Relaxed structures from a DFT study of these cases:
- an inhibitor layer of FC6H4NH2 (bound by FC6H4NH2 → C6H5NF* + ½ H2) on bare Mo(110)
- a full inhibitor layer of FC6H4NH2 (bound by FC6H4NH2 → C6H5NF* + ½ H2) on bare Mo(110)

They can include metastable forms and reference structures, such as a clean host or a free molecule. Learned potentials proposed many of the starting structures, and made any amorphous part.

A slab (C24F4H20Mo88N4), relaxed in r2SCAN+rVV10 with the first 44 atoms held:
140
Lattice="12.9631 0 0 -6.1003 11.8623 0 0 0 27.5" pbc="T T F"
Mo 6.482 0 6
Mo 9.15 0.539 6
Mo 11.819 1.078 6
Mo 1.525 1.618 6
Mo 4.194 2.157 6
Mo 6.863 2.696 6
Mo 9.532 3.235 6
Mo -0.762 3.774 6
Mo 1.906 4.314 6
Mo 4.575 4.853 6
Mo 7.244 5.392 6
Mo -3.05 5.931 6
Mo -0.381 6.47 6
Mo 2.288 7.01 6
Mo 4.957 7.549 6
Mo 7.625 8.088 6
Mo -2.669 8.627 6
Mo 0 9.166 6
Mo 2.669 9.706 6
Mo 5.338 10.245 6
Mo -4.957 10.784 6
Mo -2.288 11.323 6
Mo 0 0 8.223
Mo 2.669 0.539 8.223
Mo 5.338 1.078 8.223
Mo 8.007 1.618 8.223
Mo 10.676 2.157 8.223
Mo 0.381 2.696 8.223
Mo 3.05 3.235 8.223
Mo 5.719 3.774 8.223
Mo 8.388 4.314 8.223
Mo -1.906 4.853 8.223
Mo 0.763 5.392 8.223
Mo 3.431 5.931 8.223
Mo 6.1 6.47 8.223
Mo 8.769 7.01 8.223
Mo -1.525 7.549 8.223
Mo 1.144 8.088 8.223
Mo 3.813 8.627 8.223
Mo 6.482 9.166 8.223
Mo -3.813 9.706 8.223
Mo -1.144 10.245 8.223
Mo 1.525 10.784 8.223
Mo 4.194 11.323 8.223
Mo 4.179 2.174 10.411
Mo 9.533 3.235 10.426
Mo 1.877 4.319 10.448
Mo -0.402 6.479 10.415
Mo 2.271 7.057 10.422
Mo 7.614 8.064 10.405
Mo 0.027 9.175 10.428
Mo 5.351 10.232 10.449
Mo -4.94 10.747 10.41
Mo 9.157 0.553 10.453
Mo 11.826 1.1 10.478
Mo 1.525 1.627 10.485
Mo 6.872 2.684 10.45
Mo -0.769 3.761 10.469
Mo 4.576 4.83 10.469
Mo 7.228 5.382 10.501
Mo 9.908 5.908 10.494
Mo 4.944 7.533 10.475
Mo -2.676 8.63 10.483
Mo 2.708 9.733 10.464
Mo -2.278 11.332 10.461
Mo 0.387 11.845 10.49
Mo 1.167 8.133 12.507
Mo 2.707 0.507 12.583
Mo 5.247 1.157 12.644
Mo 10.733 2.156 12.618
Mo 5.724 3.755 12.639
Mo -1.981 4.921 12.634
Mo 0.747 5.356 12.571
Mo 3.324 6.087 12.601
Mo -1.463 7.592 12.612
Mo 6.44 9.143 12.59
Mo -3.801 9.656 12.563
Mo 1.458 10.866 12.646
Mo 4.23 11.386 12.646
Mo -5.948 11.774 12.627
Mo 8.063 1.656 12.655
Mo 3.037 3.285 12.685
Mo 6.109 6.428 12.684
Mo 8.661 6.985 12.654
Mo 3.873 8.733 12.721
Mo 0.428 2.704 12.783
Mo 8.419 4.162 12.763
Mo -1.136 10.094 12.773
N 5.332 5.04 14.27
N -1.763 6.393 14.304
N 7.71 0.378 14.382
N -1 1.97 14.375
C 11.842 0.546 14.546
C 3.927 4.883 14.502
C 3.986 0.381 14.627
C 9.894 5.966 14.636
C 6.774 10.176 14.626
C 0.309 11.798 14.626
C 9.741 4.52 14.7
C 1.083 4.652 14.71
C 1.725 5.967 14.654
C 3.175 6.107 14.749
C 5.444 9.521 14.655
C -2.251 10.774 14.696
C 5.355 0.893 14.794
C 1.93 3.456 14.8
C 3.363 3.594 14.84
C 0.122 10.38 14.837
C 4.281 10.398 14.808
C 6.931 11.625 14.78
C 4.455 11.824 14.835
H 10.626 3.97 15.013
H -1.075 6.104 14.994
C -1.198 9.89 15.035
H 8.371 0.019 15.058
C 8.439 4.008 15.122
H 5.882 5.105 15.119
H 1.138 6.768 15.107
C 8.874 6.845 15.084
H 7.518 9.571 15.127
F -3.492 10.318 15.146
H 3.212 0.926 15.174
H -1.094 2.506 15.239
H 0.968 9.776 15.15
H 9.851 0.625 15.321
H 1.495 2.613 15.331
H -3.808 7.877 15.261
H 3.422 9.97 15.319
H 0.86 0.165 15.401
H 5.572 1.759 15.411
H 3.973 2.867 15.356
H 8.393 2.974 15.446
H 3.627 6.887 15.354
H -1.409 8.934 15.495
F 5.411 8.452 15.586
F 0.022 4.603 15.663
C 7.7 4.925 15.931
C 7.833 6.273 15.904
H 7.195 6.909 16.502
F 6.78 4.361 16.77

A slab (C18F3H15Mo88N3), relaxed in r2SCAN+rVV10 with the first 44 atoms held:
127
Lattice="12.9631 0 0 -6.1003 11.8623 0 0 0 27.5" pbc="T T F"
Mo 6.482 0 6
Mo 9.15 0.539 6
Mo 11.819 1.078 6
Mo 1.525 1.618 6
Mo 4.194 2.157 6
Mo 6.863 2.696 6
Mo 9.532 3.235 6
Mo -0.762 3.774 6
Mo 1.906 4.314 6
Mo 4.575 4.853 6
Mo 7.244 5.392 6
Mo -3.05 5.931 6
Mo -0.381 6.47 6
Mo 2.288 7.01 6
Mo 4.957 7.549 6
Mo 7.625 8.088 6
Mo -2.669 8.627 6
Mo 0 9.166 6
Mo 2.669 9.706 6
Mo 5.338 10.245 6
Mo -4.957 10.784 6
Mo -2.288 11.323 6
Mo 0 0 8.223
Mo 2.669 0.539 8.223
Mo 5.338 1.078 8.223
Mo 8.007 1.618 8.223
Mo 10.676 2.157 8.223
Mo 0.381 2.696 8.223
Mo 3.05 3.235 8.223
Mo 5.719 3.774 8.223
Mo 8.388 4.314 8.223
Mo -1.906 4.853 8.223
Mo 0.763 5.392 8.223
Mo 3.431 5.931 8.223
Mo 6.1 6.47 8.223
Mo 8.769 7.01 8.223
Mo -1.525 7.549 8.223
Mo 1.144 8.088 8.223
Mo 3.813 8.627 8.223
Mo 6.482 9.166 8.223
Mo -3.813 9.706 8.223
Mo -1.144 10.245 8.223
Mo 1.525 10.784 8.223
Mo 4.194 11.323 8.223
Mo 4.175 2.174 10.411
Mo 9.508 3.239 10.435
Mo 1.878 4.327 10.45
Mo -0.401 6.486 10.421
Mo 2.272 7.05 10.429
Mo 7.629 8.049 10.434
Mo 0.032 9.168 10.438
Mo -4.936 10.743 10.419
Mo 9.155 0.559 10.471
Mo 11.83 1.102 10.477
Mo 1.518 1.632 10.486
Mo 6.858 2.67 10.452
Mo -0.772 3.767 10.475
Mo 4.574 4.834 10.472
Mo 7.216 5.381 10.468
Mo 9.908 5.918 10.451
Mo 4.942 7.539 10.488
Mo -2.653 8.633 10.478
Mo 2.711 9.733 10.466
Mo 5.361 10.232 10.452
Mo -2.281 11.337 10.462
Mo 0.391 11.849 10.498
Mo 1.172 8.127 12.511
Mo 2.708 0.512 12.577
Mo 5.719 3.784 12.637
Mo 8.408 4.285 12.577
Mo -1.93 4.861 12.58
Mo 0.715 5.372 12.617
Mo 3.336 6.074 12.614
Mo 8.724 6.975 12.564
Mo -1.541 7.508 12.567
Mo 6.446 9.118 12.628
Mo -3.793 9.639 12.585
Mo 4.232 11.398 12.64
Mo -5.947 11.775 12.634
Mo 5.239 1.165 12.651
Mo 8.06 1.687 12.668
Mo 10.707 2.198 12.673
Mo 3.038 3.294 12.698
Mo 6.128 6.42 12.733
Mo 3.866 8.726 12.695
Mo -1.113 10.096 12.739
Mo 1.469 10.875 12.651
Mo 0.433 2.711 12.794
N 7.703 0.37 14.382
N -0.983 2.029 14.396
N 5.453 4.989 14.38
C 3.981 0.322 14.625
C 11.853 0.61 14.577
C 4.031 4.87 14.573
C 1.838 6.021 14.644
C 6.766 10.229 14.634
C 0.308 11.763 14.626
C 1.132 4.737 14.735
C 5.433 9.578 14.664
C -2.237 10.713 14.652
C 10.562 0.028 14.843
C 5.342 0.843 14.796
C 1.95 3.518 14.815
C 3.293 6.104 14.763
C 0.138 10.34 14.818
C 4.278 10.469 14.815
C 6.934 11.676 14.789
C 3.391 3.602 14.86
C -1.181 9.825 14.989
H 8.365 0.034 15.069
H 1.282 6.86 15.066
H 7.508 9.619 15.134
H 0.987 9.743 15.138
F -3.487 10.231 15.054
H 3.2 0.849 15.179
H -1.146 2.594 15.228
H 6.015 4.861 15.218
H 9.842 0.7 15.29
H 1.49 2.688 15.344
H 3.961 2.822 15.345
H 3.764 6.912 15.312
H 3.411 10.043 15.313
H 0.88 0.208 15.393
H 5.549 1.708 15.416
H -1.389 8.873 15.46
F 5.391 8.525 15.61
F 0.072 4.739 15.655
